Relaxed point defects in MgFe2O3 (C2/c)

Each is one defect in a periodic cell, named by the atoms that it adds and removes. Nearby atoms may have rearranged, and its site needn't be the most stable one. Unless it was free, the lattice is the bulk crystal's, which may come from another functional.

One Fe vacancy (Fe31Mg16O48, net moment 4 μB), relaxed in r2SCAN+U:
95
Lattice="1.3281 6.0597 -5.8623 1.3281 -6.0597 -5.8623 -16.1062 0 11.6321" pbc="T T T"
O 2.319 -1.503 -10.261
O -0.135 -0.013 -9.149
Fe -0.42 -1.51 -7.799
Fe -0.464 1.519 -7.796
O 1.552 -1.515 -7.356
O 1.652 -4.543 -7.322
O 1.66 1.512 -7.34
Fe -2.929 -0.001 -6.884
O -0.731 -3.014 -6.466
O -0.747 -0.14 -6.341
O -0.74 2.912 -6.33
O -3.307 -1.397 -5.425
O -3.314 1.635 -5.433
Fe -1.159 -4.552 -4.891
Fe -1.131 -1.547 -4.854
Fe -1.134 1.516 -4.873
Fe -1.121 4.574 -4.893
O 0.784 -4.549 -4.446
O 0.992 -1.533 -4.399
O -5.726 0 -4.436
O 0.984 1.51 -4.4
Fe -3.6 0.003 -3.965
Fe -3.598 3.027 -3.974
Fe -3.614 -3.006 -3.938
O -1.425 -2.921 -3.385
O -1.406 0.115 -3.41
O -1.41 3.169 -3.405
Mg -6.083 -1.517 -2.978
Mg -6.072 1.515 -2.977
O -3.971 -4.667 -2.494
O -3.984 -1.628 -2.488
O -3.979 1.397 -2.501
O -3.859 4.425 -2.469
Fe -8.555 -0.008 -1.995
Fe -1.79 1.515 -1.952
Fe -1.777 -1.518 -1.941
O -6.396 -3.009 -1.494
O -6.4 0.01 -1.499
O -6.368 3.032 -1.506
Fe -4.267 -3.026 -1.026
Fe -4.266 -0.008 -1.042
Fe -4.275 3.023 -1.026
O -8.91 -1.649 -0.56
O -2.078 -0.115 -0.502
O -8.809 1.385 -0.521
Mg -6.741 -4.545 -0.055
Mg -6.751 -1.511 -0.051
Mg -13.413 0.036 -0.053
Mg -6.759 1.511 -0.04
Mg -6.74 4.546 -0.044
O -11.334 -0.061 0.213
O -4.638 -1.388 0.434
O -4.522 1.64 0.466
Fe -9.211 -3.035 0.942
Fe -9.255 0.032 0.966
Fe -9.251 2.994 0.958
O -7.056 -3.015 1.427
O -7.042 -0.007 1.418
O -7.028 3.024 1.413
Fe -11.651 -1.418 1.868
Fe -4.926 -0.005 1.906
O -9.457 -4.422 2.422
O -9.467 -1.396 2.41
O -9.364 1.629 2.426
O -9.468 4.667 2.41
Mg -14.086 -3.039 2.831
Mg -14.062 0.039 2.815
Mg -14.064 2.99 2.815
Mg -7.412 -1.5 2.883
Mg -7.379 1.52 2.889
O -12.04 -3.177 3.307
O -12.069 -0.169 3.372
O -12.081 3.091 3.473
Fe -9.893 0.025 3.837
Fe -9.887 2.971 3.803
Fe -9.875 -3.023 3.878
O -14.391 4.544 4.316
O -7.704 -0.003 4.355
Fe -12.283 1.509 4.713
Fe -12.326 -4.539 4.845
Fe -12.306 -1.52 4.787
Fe -12.337 4.55 4.779
O -10.127 1.392 5.345
O -10.119 -1.647 5.353
Mg -14.742 -3.071 5.811
Mg -14.751 0.006 5.786
Mg -14.758 3.021 5.784
O -12.704 -2.873 6.172
O -12.704 0.145 6.243
O -12.707 3.169 6.261
Fe -10.534 -0.009 6.793
Fe -12.966 -1.616 7.695
Fe -12.964 1.516 7.713
Mg -15.422 0.003 8.693
O -13.363 -0.138 9.158
